Relaxed structures from a DFT study of the aqueous cleavage of the Si-N bond of Si(NHSiH3)(OSiH3)(OH)-NHSiH3 (a cluster model of silicon oxynitride) by H3PO4; 3 further explicit waters

They can include metastable forms and fragments. Learned potentials proposed many of the starting structures.

The reactants' complex (21 H, 2 N, 9 O, 1 P and 4 Si atoms, singlet), relaxed in B3LYP-D4 in a continuum of water:
37
pbc="F F F"
O -1.554 -1.292 -2.095
Si -1.2 0.136 -1.435
N -0.947 0.107 0.233
Si -1.302 1.257 1.484
O -2.22 1.295 -1.884
Si -3.632 2.15 -1.868
N 0.36 0.66 -2.242
Si 0.937 2.373 -1.987
O 2.215 -1.075 -1.309
P 2.268 -1.368 0.164
O 3.517 -2.327 0.501
O 2.559 0.007 0.896
O 1.074 -2.067 0.768
O 0.15 -1.666 3.269
O -0.609 -3.404 -0.857
O 2.207 0.082 3.495
H -1.237 -2.136 -1.643
H -0.424 -0.72 0.554
H -1.96 2.423 0.851
H -2.214 0.677 2.501
H -0.067 1.704 2.172
H -4.487 1.677 -0.755
H -4.319 1.942 -3.162
H -3.302 3.581 -1.687
H 1.121 -0.013 -1.902
H 0.135 3.226 -2.882
H 0.703 2.681 -0.565
H 2.371 2.387 -2.33
H 0.29 0.474 -3.255
H 4.366 -2.009 0.15
H 2.447 0.024 1.901
H 0.475 -1.896 2.361
H 0.226 -2.483 3.784
H 0.028 -2.982 -0.221
H -1.268 -3.851 -0.303
H 1.428 -0.53 3.565
H 1.864 0.957 3.735

The products' complex (21 H, 2 N, 9 O, 1 P and 4 Si atoms, singlet), relaxed in B3LYP-D4 in a continuum of water:
37
pbc="F F F"
O -1.09 -1.458 -1.401
Si 0.343 -0.717 -1.247
N 0.703 0.191 -2.635
Si 2.252 0.626 -3.277
O 1.549 -1.781 -1.017
Si 2.939 -2.171 -0.226
N -1.3 -0.686 2.702
Si 0.082 -1.88 2.649
O 0.266 0.182 0.144
P 0.476 1.666 0.691
O 2.002 1.678 1.193
O -0.465 1.797 1.862
O 0.392 2.673 -0.407
O -2.959 -0.951 0.448
O -1.911 2.508 -1.85
O -3.039 1.718 0.563
H -2.748 2.036 -0.325
H -0.099 0.642 -3.077
H 2.612 -0.162 -4.486
H 2.26 2.062 -3.65
H 3.279 0.375 -2.237
H 3.928 -2.644 -1.222
H 3.469 -0.989 0.491
H 2.654 -3.252 0.747
H -2.033 -0.916 1.988
H -0.088 -2.753 3.826
H 1.326 -1.092 2.716
H -0.061 -2.621 1.387
H -3.831 -1.366 0.372
H 2.186 1.062 1.923
H -0.986 0.296 2.462
H -1.038 2.632 -1.397
H -3.108 0.038 0.433
H -2.165 3.389 -2.162
H -1.764 -0.643 3.618
H -1.798 -1.314 -0.716
H -2.237 1.825 1.118

An intermediate (21 H, 2 N, 9 O, 1 P and 4 Si atoms, singlet), relaxed in B3LYP-D4 in a continuum of water:
37
pbc="F F F"
O -1.544 0.414 -0.771
Si 0.033 -0.041 -1.098
N 1.317 1.081 -1.299
Si 2.472 1.58 -0.107
O 0.239 -1.655 -1.421
Si 0.949 -2.993 -0.786
N -0.48 0.13 -3.034
Si -1.451 -1.243 -3.692
O -1.266 0.878 2.031
P -0.163 -0.257 2.038
O 0.491 -0.247 0.637
O -0.993 -1.583 2.205
O 0.833 -0.137 3.136
O 1.573 2.313 4.061
O -2.805 -1.929 0.337
O -0.452 3.263 2.533
H -1.698 0.769 0.124
H -0.971 1.022 -3.166
H 3.396 2.516 -0.803
H 3.284 0.463 0.436
H 1.867 2.308 1.033
H 2.283 -2.672 -0.223
H 0.102 -3.595 0.27
H 1.107 -3.969 -1.89
H 0.376 0.211 -3.596
H -2.191 -0.722 -4.865
H -0.516 -2.3 -4.117
H -2.403 -1.703 -2.666
H 1.396 2.345 5.013
H 1.46 1.496 -2.217
H -1.695 -1.767 1.498
H -2.655 -2.737 -0.179
H 1.349 1.39 3.783
H -0.068 3.674 1.743
H -2.558 -1.195 -0.264
H 0.322 3.054 3.121
H -0.936 1.838 2.193

An intermediate (21 H, 2 N, 9 O, 1 P and 4 Si atoms, singlet), relaxed in B3LYP-D4 in a continuum of water:
37
pbc="F F F"
O 1.382 -0.248 1.372
Si 1.051 -0.075 -0.258
N 3.04 0.07 -0.513
Si 3.664 -0.4 -2.14
O 1.165 -1.468 -1.155
Si 0.16 -2.443 -2.019
N 0.804 1.444 -1.02
Si -0.711 2.194 -1.405
O -0.74 -0.269 -0.065
P -1.68 -0.557 1.134
O -1.755 -2.119 1.335
O -1.213 0.158 2.368
O -3.14 -0.233 0.693
O -2.012 2.709 2.852
O -4.031 2.123 1.147
O 0.654 -3.006 1.974
H 0.635 -0.018 1.965
H 3.452 -0.552 0.193
H 4.962 0.289 -2.326
H 3.857 -1.861 -2.152
H 2.704 0.054 -3.163
H -0.614 -3.341 -1.131
H 1.018 -3.264 -2.906
H -0.773 -1.645 -2.85
H 1.616 1.986 -1.311
H -0.371 3.452 -2.122
H -1.51 2.556 -0.211
H -1.565 1.375 -2.3
H -3.484 0.725 0.848
H -0.868 -2.534 1.579
H 3.36 1.007 -0.237
H -2.271 2.775 3.783
H -1.66 1.79 2.743
H -3.352 2.47 1.786
H -3.946 2.681 0.358
H 1.009 -3.644 1.335
H 1.162 -2.183 1.821

A reactant or product on its own (10 H, 1 N, 6 O, 1 P and 3 Si atoms, singlet), relaxed in B3LYP-D4 in a continuum of water:
21
pbc="F F F"
O -2.018 -2.211 -1.509
P -0.719 -1.898 -0.898
O 0.169 -3.204 -0.825
O 0.131 -0.772 -1.623
O -0.767 -1.333 0.557
Si -0.577 0.182 1.258
O -1.133 0.019 2.777
N -1.478 1.377 0.479
Si -1.052 2.42 -0.846
O 1 0.516 1.179
Si 2.502 0.094 0.638
H 1.055 -3.091 -0.434
H 0.208 -0.846 -2.59
H -0.904 -0.769 3.293
H -2.465 1.404 0.746
H -1.554 3.79 -0.576
H -1.644 1.964 -2.129
H 0.421 2.438 -0.969
H 2.534 -1.36 0.348
H 2.82 0.865 -0.584
H 3.473 0.417 1.707
